Relaxed point defects in HgBeTe2 (I-42d)

Each is one defect in a periodic cell, named by the atoms that it adds and removes. Nearby atoms may have rearranged, and its site needn't be the most stable one. Unless it was free, the lattice is the bulk crystal's, which may come from another functional.

One interstitial Te atom (Be12Hg12Te25, charge -2), loosely relaxed in r2SCAN+rVV10:
49
Lattice="3.0634 -9.1902 -5.9018 3.0634 9.1902 -5.9018 9.1902 -3.0634 5.9018" pbc="T T T"
Hg 6.126 -3.081 -8.907
Te 4.577 -4.998 -7.54
Te 7.615 -1.159 -7.508
Te 4.695 1.285 -7.45
Hg 9.367 -2.869 -6.127
Be 6.125 -6.088 -6.005
Be 6.078 -0.052 -5.94
Be 12.253 -0.068 -5.854
Hg 9.233 2.854 -5.822
Te 7.004 -4.129 -4.89
Te 5.01 -7.594 -4.467
Te 13.492 -4.617 -4.512
Te 4.812 -1.555 -4.478
Te 4.917 4.562 -4.486
Te 9.179 -5.974 -4.402
Te 11.064 -1.558 -4.373
Te 7.267 1.451 -4.405
Hg 3.045 0.108 -3.158
Be 6.158 -9.182 -3.009
Be 12.365 -3.082 -3.017
Be 6.067 -2.984 -2.987
Be 6.083 3.031 -2.989
Hg 3.224 -6.071 -2.87
Hg 9.217 0.038 -2.913
Hg 9.208 6.017 -2.883
Hg 8.399 -5.202 -1.855
Te 7.65 -1.86 -1.588
Te 1.605 -1.839 -1.522
Te 4.554 1.824 -1.549
Te 10.84 1.843 -1.533
Te 7.64 4.197 -1.485
Te 10.722 -10.439 -1.443
Te 7.676 -8.174 -1.447
Te 4.714 -4.247 -1.401
Te 11.216 -3.973 -1.18
Be 8.993 -3.465 -0.365
Hg 12.202 -6.316 -0.18
Hg 6.081 -0.069 -0.102
Be 9.266 2.978 -0.071
Be 3.083 -3.069 -0.036
Hg 0.106 0.008 -0.026
Hg 12.192 -0.133 0.072
Te 8.194 1.264 1.283
Te 10.244 -1.608 1.422
Te 10.45 -7.71 1.479
Te 7.962 -4.641 1.498
Te 4.298 -1.571 1.485
Be 9.28 -6.123 2.906
Be 9.182 -0.123 2.951

One interstitial Te atom (Be12Hg12Te25, charge -1, atomic moments summing to 0.6 μB), loosely relaxed in r2SCAN+rVV10:
49
Lattice="3.0634 -9.1902 -5.9018 3.0634 9.1902 -5.9018 9.1902 -3.0634 5.9018" pbc="T T T"
Hg 6.118 -3.063 -8.898
Te 4.551 -4.989 -7.551
Te 7.625 -1.147 -7.511
Te 4.674 1.258 -7.44
Hg 9.33 -2.877 -6.106
Be 6.096 -6.109 -6.038
Hg 3.134 -3.253 -5.928
Be 12.252 -0.068 -5.874
Be 6.112 -0.028 -5.942
Hg 9.195 2.931 -5.873
Te 6.993 -4.169 -4.879
Te 4.985 -7.605 -4.488
Te 13.471 -4.621 -4.501
Te 4.91 4.58 -4.473
Te 9.088 -6.056 -4.417
Te 11.058 -1.559 -4.385
Te 4.878 -1.537 -4.44
Te 7.296 1.478 -4.408
Hg 3.023 0.029 -3.131
Be 6.161 -9.16 -3.025
Be 12.347 -3.076 -3.015
Be 6.089 -3.045 -2.965
Be 6.08 3.037 -2.994
Hg 3.18 -6.098 -2.932
Hg 9.202 0.013 -2.933
Hg 9.166 6.002 -2.925
Hg 8.609 -5.266 -1.828
Te 7.704 -1.932 -1.573
Te 4.543 1.81 -1.579
Te 10.806 1.85 -1.554
Te 10.69 -10.465 -1.469
Te 1.574 -1.852 -1.512
Te 7.625 4.206 -1.479
Te 7.65 -8.133 -1.419
Te 4.665 -4.271 -1.43
Te 11.162 -4.077 -1.22
Hg 6.076 -0.1 -0.164
Be 9.196 -3.185 -0.101
Be 9.251 2.986 -0.071
Be 3.072 -3.063 -0.023
Hg 12.231 -0.067 -0.001
Hg 0.067 0.004 -0.021
Te 8.175 1.248 1.25
Te 10.317 -1.553 1.444
Te 10.435 -7.707 1.469
Te 7.99 -4.613 1.466
Te 4.298 -1.555 1.468
Be 9.261 -6.123 2.894
Be 9.128 -0.112 2.948

One interstitial Hg atom (Be12Hg13Te24, charge +2), loosely relaxed in r2SCAN+rVV10:
49
Lattice="3.0634 -9.1902 -5.9018 3.0634 9.1902 -5.9018 9.1902 -3.0634 5.9018" pbc="T T T"
Be 9.177 -0.003 -8.864
Hg 5.85 -2.928 -8.673
Te 4.739 0.988 -7.667
Te 4.524 -4.951 -7.357
Te 7.705 -1.276 -7.376
Be 6.148 -0.094 -5.953
Hg 4.467 2.99 -6
Be 6.111 -6.12 -5.915
Hg 15.294 -3.042 -5.874
Be 12.175 0.001 -5.877
Hg 9.14 3.016 -5.902
Hg 9.113 -3.087 -5.79
Te 4.932 -7.668 -4.458
Te 13.366 -4.55 -4.46
Te 4.909 -1.582 -4.481
Te 7.219 1.556 -4.463
Te 7.282 -4.624 -4.383
Te 10.941 -1.487 -4.4
Te 4.934 4.872 -4.251
Hg 3.184 -5.999 -3.101
Be 12.06 -3.086 -2.992
Hg 9.001 -0.05 -3.036
Hg 9.12 -6.126 -2.893
Be 6.088 -3.07 -2.946
Be 6.123 3.145 -2.934
Hg 9.154 6.16 -2.91
Hg 3.285 -0.073 -2.829
Te 10.515 2.089 -1.701
Te 7.609 -7.992 -1.459
Te 1.53 -1.795 -1.457
Te 4.612 1.921 -1.475
Te 10.649 -10.399 -1.403
Te 10.658 -4.285 -1.438
Te 4.58 -4.249 -1.429
Te 7.583 -1.846 -1.442
Te 7.576 4.365 -1.436
Hg 12.188 -6.145 0.011
Be 9.072 -3.126 0.003
Be 3.099 -2.961 0.011
Hg 6.137 0.084 0.029
Hg 10.798 0.121 0.002
Be 9.066 3.138 -0.008
Te 10.35 -7.674 1.498
Te 7.875 -4.622 1.483
Te 4.319 -1.462 1.476
Te 7.96 1.574 1.516
Te 10.244 -1.789 1.719
Be 9.266 -6.048 2.904
Be 9.073 -0.022 3.011

One interstitial Hg atom (Be12Hg13Te24, charge +1, atomic moments summing to 0.6 μB), loosely relaxed in r2SCAN+rVV10:
49
Lattice="3.0634 -9.1902 -5.9018 3.0634 9.1902 -5.9018 9.1902 -3.0634 5.9018" pbc="T T T"
Hg 5.94 -3.003 -8.776
Be 9.175 0.014 -8.849
Te 4.87 0.914 -7.734
Te 4.527 -4.931 -7.357
Te 7.708 -1.287 -7.378
Hg 4.419 3.023 -6.102
Be 6.153 -0.113 -5.955
Be 6.116 -6.108 -5.915
Hg 15.296 -3.047 -5.868
Hg 9.115 3.007 -5.875
Hg 9.13 -3.08 -5.826
Be 12.15 0.006 -5.842
Te 4.935 -7.651 -4.459
Te 13.383 -4.581 -4.46
Te 4.886 -1.558 -4.46
Te 7.208 1.526 -4.463
Te 7.283 -4.607 -4.378
Te 10.961 -1.509 -4.366
Te 5.041 4.868 -4.231
Hg 3.175 -5.982 -3.083
Be 12.13 -3.094 -2.965
Hg 9.017 -0.046 -3.033
Hg 9.139 -6.101 -2.89
Be 6.083 -3.054 -2.946
Hg 3.172 -0.016 -2.902
Be 6.143 3.126 -2.925
Hg 9.152 6.159 -2.903
Te 10.421 2.113 -1.712
Te 4.592 1.915 -1.496
Te 10.626 -10.387 -1.365
Te 7.61 -7.971 -1.448
Te 10.672 -4.258 -1.412
Te 4.589 -4.233 -1.424
Te 1.518 -1.815 -1.448
Te 7.574 -1.833 -1.443
Te 7.592 4.348 -1.417
Hg 10.927 -0.012 -0.116
Hg 12.181 -6.149 0.03
Be 9.046 -3.119 0.012
Be 3.115 -2.942 0.024
Hg 6.129 0.11 0.026
Be 9.073 3.125 0.011
Te 10.324 -7.658 1.525
Te 7.856 -4.627 1.47
Te 4.33 -1.436 1.488
Te 7.952 1.579 1.528
Te 10.127 -1.78 1.755
Be 9.192 -6.056 2.944
Be 9.046 -0.003 3.04

One interstitial Be atom (Be13Hg12Te24, charge +2), relaxed in r2SCAN+rVV10:
49
Lattice="3.0634 -9.1902 -5.9018 3.0634 9.1902 -5.9018 9.1902 -3.0634 5.9018" pbc="T T T"
Hg 6.127 0.035 -11.768
Hg 6.088 -3.007 -8.803
Te 4.633 1.172 -7.452
Te 4.604 -4.913 -7.386
Te 7.685 -1.21 -7.386
Be 6.115 -6.134 -5.918
Hg 3.061 -3.115 -5.879
Hg 9.226 -3.05 -5.919
Be 6.15 -0.004 -5.937
Hg 9.185 3.049 -5.903
Hg 3.356 2.983 -5.839
Te 7.314 -4.552 -4.49
Te 4.919 -1.54 -4.489
Te 4.929 -7.651 -4.445
Te 13.467 -4.584 -4.443
Te 11.042 -1.515 -4.44
Te 7.322 1.541 -4.441
Te 4.931 4.685 -4.387
Be 6.114 -9.201 -2.997
Hg 3.118 -6.113 -2.959
Be 6.096 -3.063 -2.995
Be 12.227 -3.066 -3
Hg 9.105 -0.075 -3.043
Be 6.148 3.092 -2.981
Hg 8.889 -5.89 -2.663
Hg 3.318 -0.125 -2.738
Te 10.725 -10.411 -1.474
Te 7.64 -8.024 -1.481
Te 4.613 -4.277 -1.483
Te 10.767 -4.28 -1.459
Te 7.624 -1.875 -1.484
Te 1.516 -1.822 -1.473
Te 10.697 1.788 -1.452
Te 4.647 1.905 -1.46
Te 7.668 4.297 -1.5
Be 9.199 -9.195 -0.018
Be 3.083 -3.056 -0.041
Be 9.167 -3.098 -0.037
Hg 6.091 -0.041 -0.005
Be 9.176 3.125 -0.019
Be 9.8 0.526 0.398
Te 10.411 -7.697 1.48
Te 7.973 -4.61 1.472
Te 4.278 -1.555 1.478
Te 10.402 -1.543 1.471
Te 7.945 1.571 1.505
Be 9.303 -6.083 2.864
Hg 6.15 -3.05 2.951
Be 9.181 0 3

Te in place of one Be atom (Be11Hg12Te25, charge +2), relaxed in r2SCAN+rVV10:
48
Lattice="3.0634 -9.1902 -5.9018 3.0634 9.1902 -5.9018 9.1902 -3.0634 5.9018" pbc="T T T"
Hg 6.025 -3.186 -9.001
Te 7.895 -1.471 -7.697
Te 4.406 1.534 -7.708
Te 4.591 -4.923 -7.378
Be 6.139 -6.115 -5.917
Hg 15.257 -3.061 -5.874
Te 6.048 -0.061 -5.915
Hg 9.191 -3.183 -5.818
Te 4.929 -7.667 -4.493
Te 10.981 -1.534 -4.512
Te 4.949 4.566 -4.463
Te 7.321 -4.622 -4.393
Te 13.425 -4.603 -4.434
Te 7.567 1.676 -4.164
Te 4.592 -1.771 -4.056
Hg 3.223 -5.942 -3.177
Be 6.224 -9.138 -3.072
Be 12.166 -3.073 -3.046
Hg 9.231 -6.115 -2.943
Be 6.165 -3.155 -2.856
Be 6.09 3.128 -2.894
Hg 9.343 -0.134 -2.757
Hg 2.884 0.151 -2.704
Te 10.731 -10.396 -1.477
Te 7.673 -7.977 -1.512
Te 10.741 -4.25 -1.478
Te 7.687 4.295 -1.482
Te 4.611 -4.331 -1.397
Te 1.479 -1.87 -1.414
Te 7.666 -1.888 -1.438
Te 4.63 1.872 -1.438
Te 10.736 1.876 -1.449
Hg 12.182 -6.184 -0.1
Be 9.175 -9.205 -0.047
Hg 6.263 -6.108 -0.031
Be 3.06 -3.058 -0.007
Be 9.212 -3.083 0.011
Hg 6.183 0.006 0.009
Be 9.169 3.052 -0.014
Hg 12.185 0.052 0.109
Te 10.341 -7.655 1.436
Te 4.325 -1.546 1.428
Te 8.012 -4.572 1.505
Te 10.382 -1.526 1.487
Te 7.983 1.546 1.477
Be 9.173 0.012 2.943
Be 9.192 -6.126 2.95
Hg 6.155 -3.038 2.957

Te in place of one Be atom (Be11Hg12Te25, charge +3, atomic moments summing to 0.7 μB), relaxed in r2SCAN+rVV10:
48
Lattice="3.0634 -9.1902 -5.9018 3.0634 9.1902 -5.9018 9.1902 -3.0634 5.9018" pbc="T T T"
Hg 5.99 -3.207 -9.027
Te 7.867 -1.452 -7.709
Te 4.44 1.472 -7.694
Te 4.591 -4.921 -7.37
Be 6.14 -6.107 -5.916
Hg 15.269 -3.056 -5.906
Te 6.071 -0.062 -5.909
Hg 9.212 -3.187 -5.821
Te 4.919 -7.658 -4.504
Te 13.435 -4.609 -4.474
Te 11.028 -1.544 -4.483
Te 4.938 4.565 -4.466
Te 7.331 -4.616 -4.4
Te 7.559 1.688 -4.165
Te 4.604 -1.742 -4.059
Hg 3.242 -5.934 -3.176
Be 6.21 -9.088 -3.06
Be 12.177 -3.14 -3.039
Hg 9.234 -6.11 -2.947
Be 6.199 -3.138 -2.867
Be 6.057 3.124 -2.89
Hg 9.342 -0.148 -2.757
Hg 2.868 0.179 -2.694
Te 10.732 -10.392 -1.482
Te 7.682 -7.971 -1.508
Te 10.739 -4.27 -1.459
Te 10.737 1.866 -1.465
Te 7.698 4.28 -1.51
Te 4.615 -4.295 -1.417
Te 1.485 -1.882 -1.435
Te 7.655 -1.866 -1.418
Te 4.631 1.862 -1.416
Hg 12.17 -6.209 -0.085
Be 9.184 -9.209 -0.048
Hg 6.281 -6.09 -0.049
Be 3.053 -3.056 -0.005
Be 9.209 -3.08 0.009
Be 9.165 3.033 -0.027
Hg 6.173 0.01 0.052
Hg 12.175 0.044 0.109
Te 10.335 -7.676 1.464
Te 7.999 -4.56 1.503
Te 4.282 -1.548 1.466
Te 10.373 -1.526 1.486
Te 7.981 1.548 1.483
Be 9.182 -6.12 2.937
Be 9.174 0.02 2.946
Hg 6.16 -3.023 2.955

Te in place of one Be atom (Be11Hg12Te25, charge +1, atomic moments summing to 0.6 μB), relaxed in r2SCAN+rVV10:
48
Lattice="3.0634 -9.1902 -5.9018 3.0634 9.1902 -5.9018 9.1902 -3.0634 5.9018" pbc="T T T"
Hg 6.091 -3.169 -9.073
Te 8.028 -1.467 -7.751
Te 4.441 1.509 -7.674
Te 4.617 -4.852 -7.364
Te 5.579 -0.776 -6.442
Be 6.162 -6.059 -5.904
Hg 15.268 -3.036 -5.854
Hg 9.269 -3.203 -5.832
Hg 9.184 2.904 -5.697
Te 4.951 -7.629 -4.49
Te 10.943 -1.477 -4.482
Te 4.983 4.533 -4.491
Te 7.336 -4.557 -4.381
Te 13.417 -4.56 -4.423
Te 7.236 1.451 -4.408
Te 4.571 -1.696 -3.92
Be 6.302 -9.071 -3.086
Hg 3.278 -5.908 -3.082
Be 12.151 -2.995 -3.043
Be 6.189 3.064 -2.961
Hg 9.248 -6.043 -2.896
Hg 9.146 0.097 -2.946
Be 12.245 3.072 -2.932
Be 6.19 -3.114 -2.807
Hg 2.864 0.239 -2.593
Te 10.742 -10.379 -1.479
Te 7.704 -7.909 -1.488
Te 7.755 -1.855 -1.452
Te 10.731 1.861 -1.452
Te 7.719 4.28 -1.515
Te 10.8 -4.235 -1.423
Te 1.479 -1.872 -1.393
Te 4.678 1.932 -1.405
Te 4.709 -4.335 -1.332
Be 9.166 -9.214 -0.05
Be 3.092 -3.066 -0.015
Be 9.228 -3.08 0.026
Hg 6.246 0.007 -0.018
Be 9.199 3.077 -0.015
Hg 12.18 -6.209 0.073
Hg 12.179 0.045 0.104
Te 4.36 -1.516 1.408
Te 10.325 -7.716 1.51
Te 8.004 -4.608 1.479
Te 10.373 -1.507 1.528
Te 7.987 1.595 1.495
Hg 6.184 -3.04 2.932
Be 9.186 0.069 2.968

Hg in place of one Te atom (Be12Hg13Te23, charge +2), loosely relaxed in r2SCAN+rVV10:
48
Lattice="3.0634 -9.1902 -5.9018 3.0634 9.1902 -5.9018 9.1902 -3.0634 5.9018" pbc="T T T"
Hg 6.151 -3.123 -8.871
Be 9.329 -0.222 -8.651
Hg 5.876 3.244 -8.617
Te 4.55 -4.916 -7.364
Te 7.627 -1.246 -7.369
Te 4.588 1.169 -7.384
Be 6.274 -5.929 -6.093
Hg 9.231 -3.085 -5.888
Hg 3.079 -2.996 -5.9
Be 6.141 0.002 -5.893
Be 12.236 0.011 -5.891
Hg 3.059 3.067 -5.889
Be 6.114 6.122 -5.897
Hg 9.182 3.036 -5.815
Hg 5.03 -7.663 -4.388
Te 7.32 -4.617 -4.409
Te 13.448 -4.644 -4.371
Te 4.913 -1.508 -4.429
Te 11.039 -1.514 -4.433
Te 7.333 1.51 -4.404
Te 4.929 4.58 -4.437
Hg 9.229 -6.127 -2.973
Be 6.105 -3.053 -2.981
Be 12.225 -3.062 -2.978
Hg 3.07 0.055 -3
Be 6.142 3.068 -2.957
Hg 9.203 0.006 -2.921
Te 10.713 -10.352 -1.484
Te 7.649 -7.944 -1.482
Te 4.629 -4.292 -1.464
Te 10.714 -4.27 -1.495
Te 7.647 -1.861 -1.501
Te 1.57 -1.807 -1.479
Te 4.616 1.833 -1.471
Te 10.746 1.856 -1.478
Te 7.672 4.288 -1.486
Hg 11.983 5.944 -0.233
Be 9.175 -3.066 -0.034
Hg 6.202 0.002 0.002
Be 9.204 3.054 -0.022
Te 10.389 -7.606 1.43
Te 4.26 -1.489 1.436
Te 10.392 -1.537 1.445
Te 7.973 -4.578 1.464
Te 8 1.541 1.469
Hg 6.121 -3.05 2.923
Be 9.207 -0.014 2.917
Be 9.18 -6.09 2.959

Hg in place of one Te atom (Be12Hg13Te23, charge -2), loosely relaxed in r2SCAN+rVV10:
48
Lattice="3.0634 -9.1902 -5.9018 3.0634 9.1902 -5.9018 9.1902 -3.0634 5.9018" pbc="T T T"
Hg 6.146 0.07 -11.104
Hg 6.049 -3.022 -8.964
Be 9.024 0.116 -8.618
Hg 7.301 1.883 -8.488
Te 4.584 -4.864 -7.429
Te 4.583 1.201 -7.439
Te 7.623 -1.358 -7.291
Be 6.389 -5.947 -6.199
Be 6.039 -0.046 -5.921
Hg 9.285 -3.117 -5.786
Hg 2.995 -3.187 -5.718
Hg 5.352 -7.66 -5.178
Te 7.402 1.529 -4.568
Te 4.91 4.657 -4.53
Te 13.199 -4.693 -4.407
Te 7.352 -4.599 -4.427
Te 4.857 -1.513 -4.397
Te 11.072 -1.501 -4.397
Be 6.229 3.116 -3.167
Be 6.073 -3.068 -2.964
Hg 9.157 0.014 -2.967
Hg 9.162 -6.15 -2.908
Be 12.161 -3.115 -2.889
Hg 2.967 -0.002 -2.862
Te 4.74 1.925 -1.723
Te 4.473 -4.296 -1.618
Te 7.669 4.346 -1.607
Te 1.377 -1.803 -1.479
Te 7.609 -1.837 -1.489
Te 10.704 1.863 -1.507
Te 10.785 -10.421 -1.414
Te 7.683 -8.002 -1.381
Te 10.68 -4.326 -1.387
Be 2.997 -3.007 -0.161
Hg 6.165 -5.949 -0.114
Be 9.081 3.023 -0.095
Be 9.307 -9.148 0.041
Be 9.14 -3.055 0.004
Hg 6.029 0.02 -0.038
Hg 12.266 -0.02 -0.049
Te 4.031 -1.336 1.426
Te 7.887 1.506 1.428
Te 7.921 -4.509 1.511
Te 10.374 -1.502 1.453
Te 10.497 -7.829 1.68
Be 9.209 -6.147 2.856
Hg 6.056 -2.778 2.904
Be 9.141 0.005 2.944

Hg in place of one Te atom (Be12Hg13Te23, charge -4), relaxed in r2SCAN+rVV10:
48
Lattice="3.0634 -9.1902 -5.9018 3.0634 9.1902 -5.9018 9.1902 -3.0634 5.9018" pbc="T T T"
Hg 6.45 0.197 -11.132
Hg 5.861 -2.943 -8.948
Be 9.289 -0.102 -8.805
Te 7.633 -1.219 -7.465
Te 4.572 1.2 -7.451
Te 4.595 -4.932 -7.382
Be 6.285 -6.029 -6.093
Be 6.091 0.009 -5.995
Hg 9.135 -2.997 -5.853
Hg 3.098 2.985 -5.916
Hg 3.029 -3.178 -5.712
Hg 5.792 -7.725 -4.59
Te 13.19 -4.538 -4.562
Te 7.368 1.536 -4.539
Te 7.336 -4.588 -4.418
Te 4.933 -1.496 -4.445
Te 11.067 -1.513 -4.419
Te 4.862 4.628 -4.447
Hg 3.54 -6.505 -3.448
Be 6.162 3.074 -3.114
Hg 9.211 0.034 -3.006
Hg 9.121 -6.155 -2.853
Be 12.163 -3.108 -2.91
Be 6.106 -3.024 -2.943
Hg 2.989 -0.058 -2.867
Te 4.528 -4.208 -1.56
Te 4.676 1.872 -1.629
Te 7.654 -1.809 -1.485
Te 7.587 4.273 -1.529
Te 10.761 -10.428 -1.398
Te 7.647 -8.065 -1.41
Te 10.703 -4.316 -1.406
Te 1.448 -1.865 -1.443
Te 10.7 1.863 -1.447
Hg 6.097 -6.033 -0.199
Be 3.028 -3.086 -0.071
Be 9.252 -9.16 0.013
Be 9.154 -3.063 -0.002
Be 9.036 3.021 -0.042
Hg 6.007 -0.015 0.058
Te 7.964 -4.596 1.442
Te 4.264 -1.659 1.512
Te 10.351 -1.534 1.489
Te 7.903 1.501 1.48
Te 10.356 -7.726 1.602
Be 9.174 -6.12 2.927
Hg 6.197 -3.037 3.009
Be 9.115 -0.022 2.971

Hg in place of one Te atom (Be12Hg13Te23, charge +1, atomic moments summing to 0.5 μB), relaxed in r2SCAN+rVV10:
48
Lattice="3.0634 -9.1902 -5.9018 3.0634 9.1902 -5.9018 9.1902 -3.0634 5.9018" pbc="T T T"
Hg 6.139 0.078 -11.573
Hg 6.082 -3.087 -8.905
Be 9.318 -0.184 -8.702
Hg 5.861 3.229 -8.648
Te 4.579 -4.95 -7.357
Te 7.625 -1.23 -7.405
Te 4.576 1.159 -7.396
Be 6.282 -5.97 -6.011
Hg 3.11 -3.021 -5.922
Hg 9.237 -3.05 -5.897
Be 6.141 -0.002 -5.906
Hg 9.196 3.022 -5.857
Hg 3.053 3.052 -5.873
Hg 5.126 -7.61 -4.445
Te 7.362 -4.572 -4.425
Te 13.387 -4.648 -4.417
Te 4.904 -1.499 -4.425
Te 11.053 -1.497 -4.442
Te 7.332 1.514 -4.42
Te 4.911 4.591 -4.441
Hg 9.235 -6.123 -2.988
Be 12.21 -3.088 -2.991
Be 6.112 -3.048 -2.991
Be 6.122 3.064 -2.972
Hg 3.011 -0.02 -2.925
Hg 9.198 -0.001 -2.935
Te 10.731 -10.416 -1.474
Te 7.671 -7.96 -1.506
Te 4.628 -4.311 -1.493
Te 10.713 -4.275 -1.483
Te 7.643 -1.858 -1.496
Te 4.601 1.827 -1.485
Te 10.736 1.84 -1.487
Te 7.652 4.291 -1.51
Te 1.485 -1.829 -1.444
Be 3.024 -3.082 -0.055
Be 9.209 -9.198 -0.035
Be 9.17 -3.073 -0.026
Hg 6.168 0.002 0.001
Be 9.176 3.04 -0.046
Te 10.386 -7.606 1.406
Te 4.233 -1.507 1.412
Te 7.959 -4.583 1.458
Te 10.389 -1.552 1.462
Te 7.99 1.521 1.462
Be 9.175 -6.098 2.948
Hg 6.127 -3.027 2.935
Be 9.18 -0.033 2.94

Hg in place of one Te atom (Be12Hg13Te23, charge -1, atomic moments summing to 0.6 μB), loosely relaxed in r2SCAN+rVV10:
48
Lattice="3.0634 -9.1902 -5.9018 3.0634 9.1902 -5.9018 9.1902 -3.0634 5.9018" pbc="T T T"
Hg 6.127 -3.039 -8.92
Be 9.048 0.096 -8.562
Hg 7.343 1.914 -8.511
Te 4.548 -4.834 -7.431
Te 4.625 1.217 -7.439
Te 7.633 -1.348 -7.242
Be 6.299 -5.955 -6.223
Hg 3.111 3.048 -5.969
Be 6.04 -0.041 -5.895
Hg 9.237 -3.164 -5.749
Hg 15.205 -3.019 -5.744
Hg 5.276 -7.784 -5.217
Te 7.39 1.523 -4.51
Te 4.928 4.645 -4.5
Te 7.275 -4.668 -4.407
Te 13.349 -4.639 -4.398
Te 4.858 -1.54 -4.406
Te 11.053 -1.529 -4.388
Be 6.228 3.115 -3.11
Hg 9.161 -6.149 -2.893
Be 6.048 -3.091 -2.944
Be 12.214 -3.089 -2.891
Hg 2.995 0.016 -2.938
Hg 9.165 0.002 -2.933
Te 4.705 1.918 -1.684
Te 4.457 -4.316 -1.584
Te 7.679 4.349 -1.561
Te 10.707 -10.323 -1.486
Te 1.443 -1.826 -1.514
Te 7.597 -1.849 -1.483
Te 10.716 1.861 -1.492
Te 10.694 -4.309 -1.416
Te 7.666 -7.971 -1.342
Be 3.026 -3.007 -0.096
Be 9.149 3.071 -0.07
Hg 6.128 -5.951 -0.042
Be 9.151 -3.045 -0.007
Hg 6.062 0.034 -0.027
Be 9.255 -9.132 0.096
Hg 12.127 -6.226 0.188
Te 10.385 -1.487 1.435
Te 7.919 1.562 1.426
Te 7.942 -4.51 1.516
Te 4.053 -1.316 1.458
Te 10.501 -7.843 1.71
Be 9.19 -6.162 2.868
Hg 6.046 -2.85 2.895
Be 9.166 0.042 2.904

Hg in place of one Te atom (Be12Hg13Te23, charge -3, atomic moments summing to 0.6 μB), relaxed in r2SCAN+rVV10:
48
Lattice="3.0634 -9.1902 -5.9018 3.0634 9.1902 -5.9018 9.1902 -3.0634 5.9018" pbc="T T T"
Hg 6.45 0.156 -11.123
Hg 5.946 -3.006 -8.955
Be 9.291 -0.127 -8.788
Te 4.579 -4.906 -7.378
Te 7.608 -1.231 -7.45
Te 4.54 1.2 -7.44
Be 6.319 -6.015 -6.104
Be 6.062 0.007 -5.982
Hg 9.166 -2.993 -5.858
Hg 3.003 -3.163 -5.718
Hg 5.787 -7.727 -4.633
Te 13.246 -4.611 -4.488
Te 7.37 1.539 -4.549
Te 4.865 4.627 -4.472
Te 7.343 -4.558 -4.434
Te 4.897 -1.492 -4.44
Te 11.042 -1.503 -4.413
Hg 3.541 -6.55 -3.397
Be 6.179 3.086 -3.112
Hg 9.177 0.043 -2.967
Hg 9.138 -6.134 -2.901
Be 12.163 -3.125 -2.91
Be 6.091 -3.018 -2.946
Hg 2.971 -0.043 -2.872
Te 4.522 -4.213 -1.56
Te 4.687 1.873 -1.649
Te 1.448 -1.861 -1.462
Te 7.64 -1.813 -1.484
Te 10.697 1.863 -1.457
Te 7.603 4.304 -1.522
Te 10.781 -10.439 -1.367
Te 7.658 -8.031 -1.434
Te 10.684 -4.322 -1.407
Hg 6.097 -6.018 -0.196
Be 3.032 -3.065 -0.085
Be 9.245 -9.162 0.009
Be 9.146 -3.064 0.004
Hg 12.26 -0.073 -0.021
Hg 6.012 -0.011 0.035
Be 9.057 3.02 -0.03
Te 7.942 -4.596 1.448
Te 4.269 -1.642 1.499
Te 10.343 -1.527 1.49
Te 7.894 1.497 1.475
Te 10.368 -7.742 1.603
Be 9.178 -6.126 2.911
Hg 6.216 -3.011 3.019
Be 9.113 -0.021 2.983

Be in place of one Te atom (Be13Hg12Te23, charge +2), relaxed in r2SCAN+rVV10:
48
Lattice="3.0634 -9.1902 -5.9018 3.0634 9.1902 -5.9018 9.1902 -3.0634 5.9018" pbc="T T T"
Hg 6.117 -3.259 -8.979
Be 6.133 0.19 -8.939
Be 9.517 -0.368 -8.595
Te 7.57 -1.18 -7.497
Te 4.52 -4.888 -7.366
Te 4.549 1.228 -7.348
Be 6.44 -5.734 -6.325
Be 6.103 0.031 -5.873
Hg 9.46 -3.306 -5.648
Hg 3.285 -8.498 -5.412
Te 11.118 -1.465 -4.453
Te 7.411 1.526 -4.48
Te 5.034 4.604 -4.509
Te 7.32 -4.62 -4.436
Te 13.558 -4.53 -4.423
Te 4.907 -1.492 -4.416
Hg 3.248 -6.423 -3.394
Hg 9.263 -6.177 -3.01
Be 6.078 -3.062 -2.999
Hg 9.186 -0.034 -2.957
Be 6.206 3.041 -3.028
Be 12.234 -3.099 -2.945
Hg 2.995 -0.05 -2.915
Te 4.49 -4.388 -1.699
Te 4.65 1.859 -1.58
Te 10.741 1.893 -1.579
Te 7.746 4.33 -1.6
Te 10.795 -10.368 -1.487
Te 7.668 -7.919 -1.501
Te 10.684 -4.289 -1.524
Te 7.62 -1.857 -1.519
Te 1.395 -1.607 -1.274
Be 3.035 -3.018 -0.163
Be 9.26 -9.093 -0.06
Hg 6.077 -6.011 -0.057
Be 9.178 -3.047 -0.078
Be 9.262 3.123 -0.124
Hg 6.241 0.096 -0.029
Hg 12.21 -6.022 0.068
Hg 12.127 0.236 0.151
Te 4.313 -1.487 1.342
Te 8.012 -4.589 1.405
Te 10.431 -1.548 1.418
Te 8.089 1.606 1.408
Te 10.46 -7.645 1.53
Hg 6.241 -2.974 2.852
Be 9.222 -0.008 2.873
Be 9.263 -6 2.995
